Relaxed structures from a DFT study of a single Mo adatom at a close-packed step, with Bi in every second site of its edge, of Mo(110)

They can include metastable forms and reference structures, such as a clean host or a free molecule. Learned potentials proposed many of the starting structures, and made any amorphous part.

A clean slab (Bi2Mo78), relaxed in r2SCAN+rVV10 with the first 40 atoms held:
80
Lattice="10.8887 0 0 0 11.7612 0 0 0 24.7" pbc="T T F"
Mo 0.907 3.36 2
Mo 3.63 3.36 2
Mo 6.352 3.36 2
Mo 9.074 3.36 2
Mo 1.815 0.84 2.485
Mo 4.537 0.84 2.485
Mo 7.259 0.84 2.485
Mo 9.981 0.84 2.485
Mo 0 10.081 2.97
Mo 2.722 10.081 2.97
Mo 5.444 10.081 2.97
Mo 8.166 10.081 2.97
Mo 0.907 7.561 3.455
Mo 3.63 7.561 3.455
Mo 6.352 7.561 3.455
Mo 9.074 7.561 3.455
Mo 1.815 5.04 3.94
Mo 4.537 5.04 3.94
Mo 7.259 5.04 3.94
Mo 9.981 5.04 3.94
Mo 0 2.52 4.425
Mo 2.722 2.52 4.425
Mo 5.444 2.52 4.425
Mo 8.166 2.52 4.425
Mo 0.907 0 4.91
Mo 3.63 0 4.91
Mo 6.352 0 4.91
Mo 9.074 0 4.91
Mo 1.815 9.241 5.395
Mo 4.537 9.241 5.395
Mo 7.259 9.241 5.395
Mo 9.981 9.241 5.395
Mo 0 6.721 5.88
Mo 2.722 6.721 5.88
Mo 5.444 6.721 5.88
Mo 8.166 6.721 5.88
Mo 0.907 4.2 6.365
Mo 3.63 4.2 6.365
Mo 6.352 4.2 6.365
Mo 9.074 4.2 6.365
Mo 1.792 1.649 6.877
Mo 7.237 1.649 6.877
Mo 4.523 1.658 6.866
Mo 9.967 1.658 6.866
Mo 2.69 10.909 7.361
Mo 5.418 10.907 7.36
Mo 8.135 10.909 7.361
Mo 10.863 10.907 7.36
Mo 0.893 8.393 7.83
Mo 3.609 8.393 7.837
Mo 6.337 8.393 7.83
Mo 9.053 8.393 7.837
Mo 1.79 5.884 8.319
Mo 4.516 5.884 8.313
Mo 7.234 5.884 8.319
Mo 9.96 5.884 8.313
Mo 2.743 3.363 8.744
Mo 8.187 3.363 8.744
Mo 5.441 3.354 8.794
Mo 10.886 3.354 8.794
Mo 0.907 0.845 9.318
Mo 3.619 0.833 9.313
Mo 6.352 0.845 9.318
Mo 9.063 0.833 9.313
Mo 1.846 10.089 9.692
Mo 4.563 10.062 9.686
Mo 7.29 10.089 9.692
Mo 10.007 10.062 9.686
Mo 2.704 7.547 10.179
Mo 8.149 7.547 10.179
Mo 0.008 7.554 10.167
Mo 5.452 7.554 10.167
Mo 0.906 5.025 10.604
Mo 6.35 5.025 10.604
Mo 3.614 5.062 10.599
Mo 9.058 5.062 10.599
Mo 2.143 2.596 10.983
Mo 7.587 2.596 10.983
Bi 4.88 2.407 11.69
Bi 10.324 2.407 11.69

A clean slab (Bi2Mo78), relaxed in PBEsol with the first 40 atoms held:
80
Lattice="10.8412 0 0 0 11.7099 0 0 0 24.5923" pbc="T T F"
Mo 0.903 3.346 1.991
Mo 3.614 3.346 1.991
Mo 6.324 3.346 1.991
Mo 9.034 3.346 1.991
Mo 1.807 0.836 2.474
Mo 4.517 0.836 2.474
Mo 7.228 0.836 2.474
Mo 9.938 0.836 2.474
Mo 0 10.037 2.957
Mo 2.71 10.037 2.957
Mo 5.421 10.037 2.957
Mo 8.131 10.037 2.957
Mo 0.903 7.528 3.44
Mo 3.614 7.528 3.44
Mo 6.324 7.528 3.44
Mo 9.034 7.528 3.44
Mo 1.807 5.018 3.923
Mo 4.517 5.018 3.923
Mo 7.228 5.018 3.923
Mo 9.938 5.018 3.923
Mo 0 2.509 4.406
Mo 2.71 2.509 4.406
Mo 5.421 2.509 4.406
Mo 8.131 2.509 4.406
Mo 0.903 0 4.889
Mo 3.614 0 4.889
Mo 6.324 0 4.889
Mo 9.034 0 4.889
Mo 1.807 9.201 5.372
Mo 4.517 9.201 5.372
Mo 7.228 9.201 5.372
Mo 9.938 9.201 5.372
Mo 0 6.691 5.855
Mo 2.71 6.691 5.855
Mo 5.421 6.691 5.855
Mo 8.131 6.691 5.855
Mo 0.903 4.182 6.337
Mo 3.614 4.182 6.337
Mo 6.324 4.182 6.337
Mo 9.034 4.182 6.337
Mo 1.784 1.644 6.844
Mo 7.205 1.644 6.844
Mo 4.503 1.652 6.833
Mo 9.924 1.652 6.833
Mo 2.681 10.864 7.325
Mo 5.397 10.863 7.324
Mo 8.101 10.864 7.325
Mo 10.818 10.863 7.324
Mo 0.89 8.359 7.792
Mo 3.595 8.358 7.799
Mo 6.311 8.359 7.792
Mo 9.016 8.358 7.799
Mo 1.784 5.857 8.279
Mo 4.498 5.858 8.271
Mo 7.204 5.857 8.279
Mo 9.919 5.858 8.271
Mo 2.729 3.345 8.699
Mo 8.15 3.345 8.699
Mo 5.417 3.336 8.751
Mo 10.838 3.336 8.751
Mo 0.902 0.84 9.273
Mo 3.602 0.826 9.264
Mo 6.323 0.84 9.273
Mo 9.023 0.826 9.264
Mo 1.833 10.039 9.646
Mo 4.542 10.015 9.639
Mo 7.253 10.039 9.646
Mo 9.962 10.015 9.639
Mo 0.007 7.516 10.118
Mo 2.692 7.515 10.125
Mo 5.428 7.516 10.118
Mo 8.113 7.515 10.125
Mo 3.604 5.036 10.547
Mo 9.024 5.036 10.547
Mo 0.905 5.002 10.555
Mo 6.325 5.002 10.555
Mo 2.121 2.595 10.932
Mo 7.542 2.595 10.932
Bi 4.846 2.39 11.632
Bi 10.266 2.39 11.632

A clean slab (Bi2Mo78), relaxed in RPBE with the first 40 atoms held:
80
Lattice="10.9981 0 0 0 11.8794 0 0 0 24.9482" pbc="T T F"
Mo 0.916 3.394 2.02
Mo 3.666 3.394 2.02
Mo 6.415 3.394 2.02
Mo 9.165 3.394 2.02
Mo 1.833 0.849 2.51
Mo 4.583 0.849 2.51
Mo 7.332 0.849 2.51
Mo 10.082 0.849 2.51
Mo 0 10.182 3
Mo 2.75 10.182 3
Mo 5.499 10.182 3
Mo 8.249 10.182 3
Mo 0.916 7.637 3.49
Mo 3.666 7.637 3.49
Mo 6.415 7.637 3.49
Mo 9.165 7.637 3.49
Mo 1.833 5.091 3.98
Mo 4.583 5.091 3.98
Mo 7.332 5.091 3.98
Mo 10.082 5.091 3.98
Mo 0 2.546 4.47
Mo 2.75 2.546 4.47
Mo 5.499 2.546 4.47
Mo 8.249 2.546 4.47
Mo 0.916 0 4.959
Mo 3.666 0 4.959
Mo 6.415 0 4.959
Mo 9.165 0 4.959
Mo 1.833 9.334 5.449
Mo 4.583 9.334 5.449
Mo 7.332 9.334 5.449
Mo 10.082 9.334 5.449
Mo 0 6.788 5.939
Mo 2.75 6.788 5.939
Mo 5.499 6.788 5.939
Mo 8.249 6.788 5.939
Mo 0.916 4.243 6.429
Mo 3.666 4.243 6.429
Mo 6.415 4.243 6.429
Mo 9.165 4.243 6.429
Mo 1.808 1.666 6.945
Mo 4.566 1.675 6.935
Mo 7.307 1.666 6.945
Mo 10.065 1.675 6.935
Mo 2.715 11.021 7.435
Mo 5.471 11.018 7.432
Mo 8.214 11.021 7.435
Mo 10.97 11.018 7.432
Mo 0.902 8.478 7.909
Mo 3.646 8.478 7.915
Mo 6.401 8.478 7.909
Mo 9.145 8.478 7.915
Mo 1.81 5.943 8.403
Mo 4.563 5.942 8.396
Mo 7.309 5.943 8.403
Mo 10.062 5.942 8.396
Mo 2.772 3.395 8.832
Mo 8.271 3.395 8.832
Mo 5.497 3.388 8.883
Mo 10.996 3.388 8.883
Mo 3.658 0.843 9.399
Mo 9.157 0.843 9.399
Mo 0.917 0.858 9.406
Mo 6.416 0.858 9.406
Mo 1.86 10.191 9.78
Mo 4.607 10.164 9.774
Mo 7.359 10.191 9.78
Mo 10.106 10.164 9.774
Mo 0.011 7.627 10.262
Mo 2.734 7.62 10.269
Mo 5.51 7.627 10.262
Mo 8.233 7.62 10.269
Mo 0.919 5.072 10.704
Mo 3.66 5.108 10.7
Mo 6.418 5.072 10.704
Mo 9.159 5.108 10.7
Mo 2.164 2.626 11.087
Mo 7.663 2.626 11.087
Bi 4.93 2.416 11.847
Bi 10.429 2.416 11.847
